Relaxed point defects in In2ZnSnN4 (I-4)

Each is one defect in a periodic cell, named by the atoms that it adds and removes. Nearby atoms may have rearranged, and its site needn't be the most stable one. Unless it was free, the lattice is the bulk crystal's, which may come from another functional.

One interstitial N atom (In16N33Sn8Zn8, charge +2, atomic moments summing to 0.7 μB), loosely relaxed in r2SCAN+rVV10:
65
Lattice="-9.7462 0 0 0 -9.7462 0 -4.8731 -4.8731 9.6976" pbc="T T T"
N -8.548 -8.428 1.192
N -3.678 -8.443 1.188
N -6.088 -6.178 1.203
N -1.226 -6.216 1.164
N -8.494 -3.555 1.153
N -3.727 -3.564 1.158
N -6.071 -1.295 1.183
N -1.209 -1.258 1.163
In -2.731 -5.122 2.146
Zn -9.51 -2.172 2.124
In -7.289 -9.721 2.361
In -2.439 -9.73 2.385
Zn -9.763 -7.313 2.391
Zn -4.907 -7.342 2.386
In -7.302 -4.858 2.39
Zn -4.892 -2.43 2.393
N -10.78 -3.708 2.847
N -8.598 -10.958 3.581
N -3.757 -10.95 3.584
N -10.888 -8.515 3.591
N -6.015 -8.52 3.576
N -8.605 -6.1 3.593
N -3.758 -6.121 3.639
N -6.007 -3.647 3.597
N -10.902 -3.658 4.046
Sn -9.744 -9.736 4.8
Sn -4.898 -9.719 4.813
In -12.168 -7.327 4.836
In -7.281 -7.345 4.812
Sn -4.895 -4.868 4.839
In -7.294 -2.427 4.802
In -2.642 -11.999 5.029
Sn -9.538 -5.074 5.077
N -6.107 -10.87 6.029
N -8.507 -8.626 6.031
N -3.652 -8.613 6.042
N -6.109 -6.025 6.042
N -10.96 -10.857 6.053
N -10.979 -6.054 6.112
N -3.677 -3.75 6.087
N -8.455 -3.715 6.102
In -9.753 -12.179 7.247
Zn -7.301 -9.75 7.242
In -4.915 -12.154 7.267
Zn -12.213 -9.729 7.255
In -9.712 -7.381 7.287
In -4.876 -7.32 7.252
Zn -12.184 -4.863 7.265
Zn -7.254 -4.907 7.287
N -11.049 -13.397 8.44
N -6.163 -13.414 8.434
N -13.328 -10.95 8.445
N -8.448 -10.958 8.432
N -11.065 -8.555 8.426
N -13.318 -6.082 8.433
N -8.438 -6.096 8.448
N -6.176 -8.542 8.456
Sn -7.33 -12.23 9.62
In -9.802 -9.777 9.613
Sn -12.146 -7.288 9.627
In -9.745 -4.873 9.647
In -4.848 -4.841 9.628
Sn -12.188 -12.18 9.663
In -4.877 -9.743 9.674
Sn -7.303 -7.321 9.672

One interstitial N atom (In16N33Sn8Zn8, charge -2, atomic moments summing to 0.8 μB), loosely relaxed in r2SCAN+rVV10:
65
Lattice="-9.7462 0 0 0 -9.7462 0 -4.8731 -4.8731 9.6976" pbc="T T T"
In -0.029 -4.821 0.005
Sn -2.378 -2.538 0.06
N -8.522 -8.431 1.225
N -3.711 -8.438 1.213
N -1.226 -6.31 1.221
N -6.084 -6.215 1.221
N -8.324 -3.565 1.219
N -3.873 -3.571 1.19
N -6.062 -1.234 1.22
N -1.236 -1.108 1.197
N -1.158 -3.627 1.275
In -7.329 -9.752 2.418
In -2.468 -9.699 2.43
Zn -9.746 -7.312 2.432
Zn -4.87 -7.304 2.431
In -7.262 -4.89 2.437
In -2.427 -4.821 2.409
Zn -9.789 -2.495 2.388
Zn -4.904 -2.421 2.426
N -8.648 -11.007 3.593
N -3.741 -10.965 3.639
N -10.895 -8.505 3.643
N -6.02 -8.524 3.62
N -8.607 -6.09 3.644
N -3.723 -6.082 3.629
N -5.998 -3.643 3.656
N -10.902 -3.648 3.868
Sn -9.776 -9.767 4.822
Sn -4.886 -9.74 4.845
In -7.34 -2.464 4.831
In -12.215 -12.164 4.92
In -12.166 -7.282 4.861
In -7.303 -7.315 4.852
Sn -9.731 -4.892 4.924
Sn -4.855 -4.858 4.858
N -6.112 -10.912 6.019
N -8.531 -8.64 6.01
N -3.64 -8.605 6.039
N -6.088 -6.003 6.045
N -10.979 -10.854 6.103
N -10.947 -6.049 6.131
N -8.478 -3.759 6.121
N -3.669 -3.74 6.129
Zn -7.333 -9.78 7.208
In -9.749 -12.193 7.252
In -4.902 -12.155 7.281
Zn -12.208 -9.725 7.272
In -9.68 -7.349 7.286
In -4.864 -7.304 7.256
Zn -12.172 -4.884 7.28
Zn -7.28 -4.916 7.297
N -6.218 -8.544 8.254
N -6.176 -13.407 8.444
N -11.042 -8.538 8.417
N -11.044 -13.407 8.466
N -8.455 -10.976 8.453
N -13.333 -10.942 8.482
N -13.303 -6.09 8.477
N -8.398 -6.128 8.494
In -14.601 -14.584 9.674
Sn -12.188 -12.183 9.689
Sn -7.326 -12.213 9.687
In -9.79 -9.777 9.666
Sn -12.1 -7.293 9.684
In -9.712 -4.888 9.664

One interstitial Sn atom (In16N32Sn9Zn8, charge +4), loosely relaxed in r2SCAN+rVV10:
65
Lattice="-9.7462 0 0 0 -9.7462 0 -4.8731 -4.8731 9.6976" pbc="T T T"
N -8.669 -8.395 1.152
N -3.731 -8.441 1.195
N -6.122 -6.234 1.173
N -1.267 -6.174 1.201
N -3.704 -3.617 1.176
N -6.218 -1.294 1.185
N -1.322 -1.281 1.179
N -8.507 -3.53 1.263
In -2.537 -9.679 2.429
In -7.369 -9.5 2.355
Zn -9.861 -7.323 2.406
Zn -4.909 -7.321 2.408
In -2.549 -4.96 2.385
Sn -9.923 -2.449 2.406
Zn -4.658 -2.435 2.39
In -7.353 -5.144 2.454
Zn -7.099 -2.442 2.517
N -8.593 -11.034 3.576
N -3.779 -10.956 3.625
N -10.92 -8.558 3.616
N -6.063 -8.488 3.633
N -8.729 -6.167 3.649
N -3.815 -6.115 3.626
N -10.994 -3.688 3.633
N -6.14 -3.688 3.652
Sn -4.956 -9.755 4.835
In -2.507 -7.344 4.837
In -2.542 -12.167 4.898
Sn -9.801 -9.739 4.876
In -7.374 -7.324 4.888
Sn -9.817 -4.932 4.88
Sn -4.921 -4.903 4.868
In -7.362 -12.255 5.16
N -11.013 -10.908 6.043
N -3.719 -8.636 6.04
N -6.143 -10.862 6.107
N -8.554 -8.65 6.075
N -11.07 -6.036 6.056
N -6.19 -5.993 6.063
N -8.659 -3.8 6.137
N -3.725 -3.736 6.062
Zn -12.249 -9.756 7.209
In -9.801 -7.324 7.221
In -4.964 -7.338 7.203
Zn -12.255 -4.875 7.227
In -9.853 -12.195 7.307
In -4.914 -12.179 7.289
Zn -7.368 -9.756 7.306
Zn -7.382 -4.906 7.295
N -6.268 -13.395 8.436
N -13.354 -10.933 8.446
N -11.103 -8.563 8.409
N -13.452 -6.065 8.393
N -11.138 -13.461 8.464
N -8.526 -10.961 8.454
N -6.198 -8.545 8.475
N -8.533 -6.109 8.462
Sn -12.238 -7.268 9.466
Sn -12.25 -12.194 9.632
Sn -7.404 -7.357 9.616
In -4.954 -4.834 9.611
Sn -7.383 -12.173 9.667
In -9.832 -9.762 9.659
In -4.929 -9.794 9.655
In -9.786 -4.861 9.664

One interstitial Sn atom (In16N32Sn9Zn8, charge +2), loosely relaxed in r2SCAN+rVV10:
65
Lattice="-9.7462 0 0 0 -9.7462 0 -4.8731 -4.8731 9.6976" pbc="T T T"
Sn -2.424 -7.323 0.004
Sn -7.313 -2.432 0.01
In -9.742 -0.002 0.003
N -3.639 -8.469 1.218
N -8.518 -8.441 1.209
N -1.119 -6.23 1.179
N -6.127 -6.104 1.202
N -3.593 -3.658 1.198
N -8.622 -3.525 1.184
N -6.098 -1.281 1.222
N -1.219 -1.307 1.211
Sn -4.878 -4.859 2.283
In -2.401 -9.762 2.422
In -7.34 -9.733 2.424
Zn -4.879 -7.594 2.433
Zn -9.744 -7.399 2.426
In -7.695 -4.911 2.427
In -2.047 -4.847 2.426
Zn -9.743 -2.352 2.428
Zn -4.846 -2.149 2.426
N -8.601 -10.953 3.635
N -10.89 -8.538 3.63
N -3.737 -5.949 3.64
N -3.698 -10.952 3.666
N -6.039 -8.546 3.663
N -8.706 -6.185 3.707
N -6.017 -3.794 3.662
N -10.78 -3.569 3.704
In -7.328 -12.165 4.844
In -12.161 -7.323 4.844
In -12.173 -12.177 4.891
Sn -9.747 -9.744 4.867
Sn -4.871 -9.748 4.874
In -7.311 -7.323 4.89
Sn -9.741 -4.874 4.931
Sn -4.873 -4.875 5.168
N -6.091 -10.906 6.045
N -3.651 -8.587 6.041
N -10.95 -10.886 6.095
N -8.538 -8.609 6.097
N -11.04 -5.97 6.07
N -8.445 -3.772 6.069
N -6.13 -6.076 6.181
N -3.609 -3.678 6.179
In -9.73 -12.253 7.215
Zn -7.282 -9.75 7.205
Zn -12.207 -9.745 7.205
In -9.758 -7.24 7.217
In -4.903 -12.143 7.318
In -4.836 -7.354 7.323
Zn -12.178 -4.876 7.34
Zn -7.307 -4.871 7.336
N -8.371 -11.043 8.372
N -13.282 -10.938 8.45
N -6.199 -8.569 8.448
N -11.112 -8.457 8.374
N -11.012 -13.407 8.48
N -6.165 -13.414 8.494
N -13.316 -6.086 8.499
N -8.464 -6.093 8.481
In -9.743 -9.751 9.207
Sn -12.202 -12.212 9.646
In -4.869 -9.751 9.611
Sn -7.273 -7.288 9.645
In -9.741 -4.876 9.683

One interstitial Sn atom (In16N32Sn9Zn8, charge +3, atomic moments summing to 0.7 μB), relaxed in r2SCAN+rVV10:
65
Lattice="-9.7462 0 0 0 -9.7462 0 -4.8731 -4.8731 9.6976" pbc="T T T"
Sn -2.423 -7.325 0.004
Sn -7.316 -2.43 0.008
In -9.742 -0.002 0.004
N -3.638 -8.47 1.217
N -8.512 -8.435 1.209
N -1.117 -6.232 1.18
N -6.114 -6.08 1.2
N -3.613 -3.674 1.195
N -8.624 -3.523 1.181
N -6.101 -1.28 1.218
N -1.225 -1.314 1.212
Sn -4.874 -4.861 2.292
In -2.4 -9.762 2.424
In -7.339 -9.733 2.426
Zn -4.881 -7.602 2.429
Zn -9.742 -7.4 2.428
In -7.707 -4.905 2.432
In -2.039 -4.852 2.428
Zn -9.743 -2.353 2.43
Zn -4.846 -2.134 2.423
N -8.599 -10.955 3.633
N -10.889 -8.538 3.632
N -3.734 -5.946 3.637
N -3.697 -10.951 3.667
N -6.038 -8.545 3.664
N -8.705 -6.186 3.708
N -6.015 -3.802 3.651
N -10.782 -3.57 3.704
In -7.327 -12.166 4.846
In -12.16 -7.327 4.845
In -12.173 -12.176 4.891
Sn -9.745 -9.747 4.868
Sn -4.869 -9.747 4.876
In -7.311 -7.325 4.892
Sn -9.742 -4.875 4.931
Sn -4.871 -4.876 5.171
N -6.087 -10.911 6.044
N -3.652 -8.584 6.044
N -10.95 -10.887 6.095
N -8.537 -8.612 6.098
N -11.044 -5.969 6.069
N -8.442 -3.777 6.069
N -6.13 -6.076 6.179
N -3.609 -3.678 6.179
In -9.727 -12.253 7.213
Zn -7.28 -9.755 7.204
Zn -12.205 -9.743 7.204
In -9.76 -7.242 7.212
In -4.899 -12.144 7.324
In -4.84 -7.353 7.326
Zn -12.178 -4.874 7.343
Zn -7.306 -4.875 7.339
N -8.369 -11.045 8.372
N -11.115 -8.453 8.374
N -11.012 -13.399 8.483
N -6.165 -13.415 8.495
N -13.278 -10.931 8.453
N -6.206 -8.569 8.453
N -13.319 -6.083 8.498
N -8.471 -6.097 8.482
In -9.742 -9.75 9.186
Sn -12.199 -12.205 9.647
In -4.87 -9.75 9.611
Sn -7.279 -7.291 9.644
In -9.742 -4.875 9.682

One interstitial In atom (In17N32Sn8Zn8, charge +3), loosely relaxed in r2SCAN+rVV10:
65
Lattice="-9.7462 0 0 0 -9.7462 0 -4.8731 -4.8731 9.6976" pbc="T T T"
N -8.5 -3.723 1.145
N -8.558 -8.572 1.17
N -3.748 -8.485 1.171
N -6.104 -6.262 1.182
N -1.259 -6.224 1.188
N -3.665 -3.61 1.19
N -6.057 -1.412 1.168
N -1.231 -1.229 1.19
Zn -9.79 -9.633 2.28
In -7.095 -9.787 2.371
In -2.718 -9.8 2.434
Zn -4.9 -7.341 2.402
Zn -9.767 -7.146 2.4
In -7.273 -4.982 2.411
In -2.525 -4.965 2.387
In -9.776 -2.641 2.401
Zn -4.898 -2.552 2.405
N -8.65 -10.899 3.583
N -10.915 -8.663 3.613
N -5.982 -8.552 3.638
N -3.776 -6.168 3.612
N -8.611 -6.147 3.627
N -6.046 -3.713 3.61
N -3.821 -11.093 3.653
N -10.978 -3.79 3.668
In -7.331 -7.387 4.843
In -2.477 -7.363 4.831
Sn -4.911 -4.946 4.842
In -7.32 -2.487 4.828
Sn -4.902 -9.811 4.874
Sn -9.759 -4.969 4.875
In -2.497 -2.516 4.883
Sn -9.794 -9.797 5.028
N -3.627 -8.705 6.048
N -10.989 -6.108 6.048
N -8.55 -3.773 6.024
N -11.02 -10.997 6.106
N -6.17 -10.913 6.053
N -8.519 -8.652 6.109
N -6.129 -6.086 6.055
N -3.693 -3.825 6.074
In -4.919 -12.217 7.202
In -4.895 -7.418 7.201
Zn -12.189 -4.952 7.211
Zn -7.343 -4.93 7.199
In -9.758 -12.273 7.288
Zn -12.209 -9.822 7.287
Zn -7.337 -9.809 7.301
In -9.766 -7.362 7.285
N -11.102 -13.495 8.439
N -6.242 -13.43 8.382
N -13.362 -11.046 8.439
N -11.05 -8.623 8.447
N -13.298 -6.22 8.38
N -8.446 -6.117 8.434
N -8.466 -11.028 8.464
N -6.185 -8.572 8.47
In -4.868 -4.925 9.342
Sn -12.201 -12.241 9.644
In -4.915 -9.848 9.62
Sn -12.171 -7.394 9.642
Sn -7.343 -7.35 9.646
In -9.774 -4.938 9.619
Sn -7.342 -12.26 9.673
In -9.755 -9.816 9.671

N in place of one Zn atom (In16N33Sn8Zn7, charge +1), loosely relaxed in r2SCAN+rVV10:
64
Lattice="-9.7462 0 0 0 -9.7462 0 -4.8731 -4.8731 9.6976" pbc="T T T"
In -4.887 -9.746 0.041
In -4.872 -4.845 0.002
Sn -7.304 -2.422 0.012
Sn -2.443 -2.444 0.025
N -0.785 -6.547 1.105
N -3.658 -8.442 1.244
N -8.803 -8.14 1.165
N -6.077 -6.127 1.237
N -3.643 -3.602 1.248
N -8.523 -3.549 1.238
N -1.215 -1.3 1.232
N -6.135 -1.255 1.259
N -10.056 -7.751 1.394
Zn -4.891 -7.302 2.418
Zn -9.753 -2.431 2.431
In -7.377 -9.75 2.485
In -2.377 -9.698 2.459
In -7.325 -4.858 2.473
In -2.483 -4.846 2.532
Zn -4.883 -2.417 2.469
N -8.652 -10.967 3.648
N -3.738 -10.959 3.609
N -6.051 -8.504 3.592
N -3.75 -6.117 3.634
N -10.874 -3.658 3.618
N -5.997 -3.622 3.646
N -8.546 -6.024 3.693
N -10.962 -8.585 3.782
In -2.438 -12.158 4.847
Sn -4.885 -9.734 4.82
In -7.355 -7.3 4.842
In -7.331 -12.188 4.87
Sn -9.761 -9.732 4.905
In -12.167 -7.299 4.884
Sn -9.729 -4.892 4.857
Sn -4.894 -4.877 4.87
N -10.972 -10.913 6.114
N -6.112 -10.862 6.054
N -8.504 -8.615 6.119
N -3.688 -8.597 6.07
N -10.982 -5.973 6.107
N -6.102 -6.023 6.092
N -8.552 -3.715 6.111
N -3.637 -3.739 6.062
In -4.877 -12.172 7.219
Zn -12.173 -9.703 7.208
Zn -7.348 -4.898 7.234
In -9.772 -12.195 7.307
Zn -7.288 -9.745 7.275
In -9.745 -7.292 7.272
In -4.896 -7.335 7.271
Zn -12.187 -4.848 7.275
N -6.192 -13.419 8.395
N -13.309 -10.919 8.373
N -8.434 -10.939 8.502
N -6.17 -8.567 8.538
N -11.052 -8.516 8.48
N -13.314 -6.082 8.472
N -8.457 -6.083 8.513
N -11.099 -13.4 8.556
Sn -7.367 -12.275 9.627
In -4.983 -4.972 9.574
Sn -12.167 -12.03 9.653
In -14.5 -9.712 9.657

N in place of one Zn atom (In16N33Sn8Zn7, charge +3), loosely relaxed in r2SCAN+rVV10:
64
Lattice="-9.7462 0 0 0 -9.7462 0 -4.8731 -4.8731 9.6976" pbc="T T T"
Sn -7.373 -7.207 0.01
In -9.691 -4.885 0.015
In -4.891 -4.875 0.038
Sn -7.314 -2.449 0.027
N -3.716 -8.446 1.191
N -8.549 -3.583 1.24
N -6.122 -1.263 1.244
N -1.225 -1.331 1.216
N -6.133 -6.173 1.253
N -3.627 -3.628 1.253
N -8.971 -8.253 1.442
N -0.979 -6.609 1.428
N -10.074 -7.672 2.052
In -2.516 -9.794 2.31
Zn -4.909 -7.308 2.412
Zn -9.759 -2.464 2.422
Zn -4.865 -2.434 2.443
In -7.329 -9.748 2.485
In -7.328 -4.854 2.491
In -2.413 -4.901 2.492
N -10.673 -8.277 3.148
N -8.618 -11.001 3.606
N -3.708 -10.933 3.615
N -6.032 -8.502 3.611
N -3.768 -6.103 3.594
N -10.866 -3.666 3.624
N -5.985 -3.608 3.638
N -8.54 -6.023 3.719
Sn -9.655 -9.724 4.804
Sn -4.874 -9.724 4.826
In -2.431 -7.222 4.807
In -12.166 -2.428 4.819
In -7.299 -7.259 4.852
Sn -9.704 -4.865 4.873
Sn -4.881 -4.862 4.857
In -7.312 -2.457 4.881
N -6.097 -10.856 6.05
N -10.974 -10.793 5.993
N -3.589 -8.585 6.001
N -3.622 -3.724 6.048
N -8.512 -8.592 6.063
N -10.976 -6.007 6.068
N -6.063 -6.006 6.116
N -8.556 -3.687 6.151
In -4.87 -12.176 7.215
Zn -12.168 -9.703 7.246
Zn -7.339 -4.903 7.246
In -9.8 -12.121 7.284
Zn -7.293 -9.752 7.258
In -9.767 -7.323 7.272
In -4.843 -7.339 7.267
Zn -12.203 -4.863 7.255
N -6.16 -13.413 8.438
N -13.35 -10.933 8.432
N -11.146 -13.362 8.518
N -8.431 -10.928 8.51
N -6.155 -8.588 8.506
N -11.053 -8.54 8.501
N -13.299 -6.075 8.494
N -8.463 -6.095 8.484
Sn -7.368 -12.279 9.623
In -4.964 -4.968 9.608
Sn -7.333 -7.356 9.682
In -9.812 -4.883 9.655

N in place of one Zn atom (In16N33Sn8Zn7, charge -1), loosely relaxed in r2SCAN+rVV10:
64
Lattice="-9.7462 0 0 0 -9.7462 0 -4.8731 -4.8731 9.6976" pbc="T T T"
In -9.732 -9.737 0.019
Sn -7.306 -2.413 0.001
Sn -2.441 -2.421 0.002
In -9.762 -4.784 0.077
N -8.353 -8.59 1.083
N -1.239 -6.581 1.142
N -3.715 -8.488 1.206
N -6.065 -6.152 1.219
N -3.661 -3.571 1.213
N -1.209 -1.299 1.221
N -8.506 -3.524 1.258
N -6.074 -1.333 1.251
N -10.382 -7.41 1.795
In -2.416 -9.725 2.42
Zn -4.855 -7.283 2.415
In -7.307 -4.873 2.44
In -2.363 -4.77 2.421
Zn -9.73 -2.394 2.447
Zn -4.868 -2.44 2.445
In -7.29 -9.737 2.453
N -3.751 -10.975 3.613
N -5.974 -8.497 3.626
N -3.675 -6.048 3.577
N -5.985 -3.635 3.63
N -8.604 -10.948 3.661
N -8.548 -6.006 3.686
N -10.852 -3.588 3.679
N -11.09 -8.664 3.843
In -7.293 -12.18 4.848
Sn -4.848 -9.729 4.846
In -7.339 -7.306 4.799
Sn -4.855 -4.865 4.837
In -2.448 -12.14 4.866
Sn -9.769 -9.738 4.88
In -12.194 -7.266 4.888
Sn -9.715 -4.862 4.861
N -6.078 -6.028 6.034
N -11.006 -10.872 6.129
N -6.086 -10.867 6.068
N -8.511 -8.605 6.076
N -3.675 -8.593 6.107
N -10.966 -5.97 6.093
N -8.498 -3.705 6.097
N -3.648 -3.719 6.08
In -9.779 -12.182 7.231
Zn -7.295 -9.732 7.246
Zn -7.303 -4.92 7.204
In -4.865 -12.156 7.279
Zn -12.218 -9.721 7.294
In -9.748 -7.305 7.256
In -4.897 -7.304 7.278
Zn -12.192 -4.855 7.287
N -6.157 -13.464 8.41
N -8.467 -10.924 8.439
N -11.028 -13.389 8.453
N -13.375 -10.92 8.546
N -11.049 -8.519 8.473
N -6.194 -8.539 8.486
N -13.326 -6.096 8.458
N -8.448 -6.077 8.468
Sn -7.501 -12.378 9.484
Sn -12.16 -12.169 9.696
In -9.756 -9.724 9.695
In -9.814 -4.919 9.686

N in place of one Zn atom (In16N33Sn8Zn7, charge +2, atomic moments summing to 0.8 μB), loosely relaxed in r2SCAN+rVV10:
64
Lattice="-9.7462 0 0 0 -9.7462 0 -4.8731 -4.8731 9.6976" pbc="T T T"
Sn -7.406 -7.234 0.042
In -4.9 -4.89 0.04
Sn -7.319 -2.446 0.029
In -9.705 -4.908 0.053
N -3.718 -8.446 1.186
N -8.544 -3.582 1.247
N -6.128 -1.256 1.246
N -1.233 -1.349 1.2
N -6.143 -6.179 1.255
N -3.624 -3.641 1.25
N -8.957 -8.3 1.393
N -0.993 -6.559 1.421
N -10.027 -7.623 2.103
In -2.49 -9.783 2.308
Zn -4.903 -7.311 2.411
Zn -9.764 -2.452 2.42
Zn -4.863 -2.433 2.434
In -7.358 -9.71 2.46
In -7.327 -4.858 2.495
In -2.382 -4.92 2.478
N -10.716 -8.325 3.158
N -8.623 -10.983 3.6
N -3.708 -10.936 3.602
N -6.035 -8.5 3.612
N -3.755 -6.104 3.591
N -10.865 -3.662 3.631
N -5.984 -3.614 3.643
N -8.553 -6.035 3.722
Sn -9.674 -9.689 4.778
Sn -4.872 -9.726 4.813
In -12.137 -7.249 4.767
In -2.42 -2.422 4.816
In -7.318 -12.184 4.867
In -7.293 -7.262 4.865
Sn -9.71 -4.859 4.883
Sn -4.864 -4.867 4.857
N -6.093 -10.855 6.045
N -10.971 -10.784 5.985
N -3.581 -8.585 5.984
N -8.511 -8.596 6.066
N -10.981 -6.008 6.069
N -6.054 -6.007 6.118
N -8.556 -3.677 6.144
N -3.62 -3.717 6.05
In -4.878 -12.178 7.223
Zn -12.177 -9.714 7.25
In -9.803 -12.112 7.288
Zn -7.302 -9.761 7.261
In -9.773 -7.327 7.271
In -4.83 -7.346 7.269
Zn -12.204 -4.866 7.262
Zn -7.335 -4.889 7.254
N -6.173 -13.411 8.43
N -13.352 -10.938 8.444
N -11.151 -13.358 8.521
N -8.433 -10.935 8.512
N -6.145 -8.603 8.505
N -11.057 -8.543 8.504
N -13.308 -6.077 8.497
N -8.466 -6.102 8.478
In -4.963 -4.945 9.63
Sn -7.339 -12.261 9.654
Sn -7.331 -7.363 9.675
In -9.804 -4.874 9.656

N in place of one Sn atom (In16N33Sn7Zn8, charge +1), loosely relaxed in r2SCAN+rVV10:
64
Lattice="-9.7462 0 0 0 -9.7462 0 -4.8731 -4.8731 9.6976" pbc="T T T"
Sn -2.441 -7.341 0.026
In -4.883 -4.879 0.007
In -0.043 -4.866 0.045
In -4.852 -0.043 0.01
N -8.567 -8.437 1.192
N -6.087 -6.18 1.246
N -3.686 -3.566 1.237
N -1.217 -1.308 1.154
N -3.589 -8.521 1.294
N -1.244 -6.196 1.286
N -8.564 -3.518 1.258
N -6.12 -1.313 1.268
In -7.317 -9.682 2.375
Zn -9.677 -7.262 2.387
Zn -4.842 -7.325 2.413
In -7.3 -4.832 2.421
Zn -9.874 -2.444 2.387
In -2.298 -9.815 2.507
In -2.469 -4.856 2.461
Zn -4.874 -2.429 2.46
N -3.698 -10.978 3.631
N -6.005 -8.538 3.607
N -8.615 -6.075 3.613
N -10.888 -3.618 3.634
N -3.727 -6.133 3.661
N -6.082 -3.571 3.677
N -8.878 -10.467 3.838
N -10.506 -8.734 3.832
N -9.434 -9.367 4.461
Sn -4.84 -9.748 4.827
In -7.306 -7.312 4.76
Sn -9.74 -4.839 4.846
In -12.143 -12.141 4.945
In -7.432 -12.034 4.886
In -12.117 -7.353 4.885
Sn -4.917 -4.871 4.863
N -8.828 -8.81 5.555
N -10.96 -5.998 6.047
N -6.085 -10.859 6.052
N -3.636 -8.608 6.06
N -6.167 -6.052 6.06
N -3.676 -3.777 6.082
N -8.537 -3.688 6.062
N -11.052 -10.884 6.161
In -9.817 -7.437 7.147
In -9.814 -12.123 7.247
In -4.887 -7.324 7.25
Zn -7.357 -4.872 7.248
In -4.875 -12.193 7.267
Zn -7.255 -9.886 7.325
Zn -12.2 -9.797 7.274
Zn -12.17 -4.87 7.279
N -6.218 -8.55 8.444
N -8.512 -6.174 8.377
N -13.329 -6.102 8.447
N -11.031 -13.441 8.521
N -6.211 -13.417 8.451
N -8.452 -10.976 8.503
N -13.389 -10.946 8.527
N -11.063 -8.55 8.481
In -4.879 -4.872 9.638
Sn -12.18 -12.17 9.676
Sn -12.191 -7.302 9.686
Sn -7.36 -7.322 9.665

N in place of one Sn atom (In16N33Sn7Zn8, charge -1), loosely relaxed in r2SCAN+rVV10:
64
Lattice="-9.7462 0 0 0 -9.7462 0 -4.8731 -4.8731 9.6976" pbc="T T T"
In -4.88 -9.743 0.034
Sn -2.438 -7.316 0.012
Sn -7.324 -2.42 0.012
In -9.756 -4.87 0.065
N -8.546 -8.415 1.137
N -1.218 -1.319 1.146
N -6.084 -6.172 1.235
N -3.683 -3.563 1.232
N -3.625 -8.455 1.281
N -1.225 -6.207 1.288
N -8.538 -3.532 1.283
N -6.133 -1.283 1.279
In -2.394 -9.825 2.398
In -7.373 -9.663 2.391
Zn -9.656 -7.31 2.374
Zn -4.865 -7.311 2.446
In -2.466 -4.876 2.446
Zn -9.841 -2.43 2.377
Zn -4.898 -2.429 2.447
In -7.3 -4.862 2.45
N -3.726 -10.966 3.614
N -8.948 -10.613 3.649
N -10.523 -8.891 3.641
N -6.037 -8.518 3.607
N -8.621 -6.107 3.619
N -10.889 -3.634 3.615
N -3.697 -6.15 3.671
N -6.068 -3.586 3.675
N -9.752 -9.75 4.354
Sn -4.883 -9.742 4.817
Sn -9.755 -4.871 4.839
In -12.154 -12.147 4.889
In -7.462 -12.035 4.858
In -12.053 -7.45 4.857
In -7.355 -7.347 4.889
Sn -4.883 -4.872 4.861
N -6.111 -10.87 6.041
N -3.657 -8.61 6.042
N -10.97 -6.034 6.044
N -8.545 -3.706 6.049
N -6.116 -5.99 6.069
N -3.654 -3.751 6.071
N -11.113 -10.926 6.174
N -8.421 -8.569 6.158
In -4.875 -12.169 7.245
In -9.788 -12.103 7.233
In -9.73 -7.386 7.231
In -4.891 -7.313 7.25
Zn -12.185 -9.758 7.265
Zn -7.328 -9.725 7.267
Zn -12.167 -4.874 7.253
Zn -7.341 -4.862 7.254
N -11.027 -13.427 8.491
N -6.193 -13.391 8.452
N -8.44 -10.964 8.5
N -13.376 -10.928 8.501
N -11.076 -8.52 8.501
N -6.136 -8.545 8.512
N -13.318 -6.09 8.452
N -8.489 -6.062 8.478
Sn -12.166 -12.153 9.643
Sn -7.346 -7.325 9.647
In -4.882 -4.87 9.637
In -9.756 -9.742 9.687

N in place of one Sn atom (In16N33Sn7Zn8, charge -3), loosely relaxed in r2SCAN+rVV10:
64
Lattice="-9.7462 0 0 0 -9.7462 0 -4.8731 -4.8731 9.6976" pbc="T T T"
In -9.747 -9.741 0.028
In -0.029 -4.794 0.048
N -3.685 -8.479 1.156
N -8.528 -8.432 1.236
N -6.081 -6.155 1.224
N -1.246 -6.117 1.195
N -3.676 -3.565 1.231
N -6.103 -1.289 1.242
N -1.223 -1.303 1.228
N -8.568 -3.456 1.296
In -7.297 -9.703 2.45
Zn -9.781 -7.295 2.41
Zn -4.825 -7.3 2.38
In -7.327 -4.841 2.404
Zn -4.878 -2.422 2.432
In -2.4 -9.705 2.47
In -2.439 -4.848 2.453
Zn -9.776 -2.291 2.562
N -10.939 -8.395 3.496
N -3.732 -10.982 3.614
N -5.93 -8.511 3.594
N -8.603 -6.087 3.608
N -3.761 -6.072 3.623
N -6.046 -3.618 3.633
N -10.858 -3.627 3.651
N -8.63 -10.661 3.952
Sn -4.828 -9.746 4.847
In -12.151 -7.36 4.798
In -7.312 -7.357 4.759
Sn -4.906 -4.876 4.845
In -7.291 -12.159 4.916
In -12.147 -12.129 4.896
N -9.249 -9.842 4.885
Sn -9.735 -4.883 4.866
N -8.512 -9.025 5.676
N -6.167 -6.035 6.041
N -6.021 -10.905 6.091
N -3.665 -8.581 6.086
N -10.962 -6.043 6.066
N -3.664 -3.777 6.06
N -8.524 -3.716 6.088
N -11.155 -10.957 6.255
In -9.758 -7.536 7.073
In -9.813 -12.143 7.244
In -4.81 -12.209 7.308
Zn -12.233 -9.751 7.3
Zn -7.249 -9.843 7.27
In -4.897 -7.289 7.252
Zn -12.173 -4.892 7.255
Zn -7.343 -4.896 7.274
N -6.22 -8.526 8.435
N -8.505 -6.202 8.365
N -11.062 -13.445 8.497
N -6.182 -13.427 8.471
N -8.446 -10.954 8.451
N -11.063 -8.535 8.483
N -13.341 -6.078 8.468
N -13.381 -10.925 8.571
In -9.746 -4.93 9.638
Sn -12.176 -12.177 9.695
Sn -7.316 -12.182 9.693
In -9.744 -9.74 9.686
Sn -12.187 -7.283 9.691
Sn -7.339 -7.299 9.688
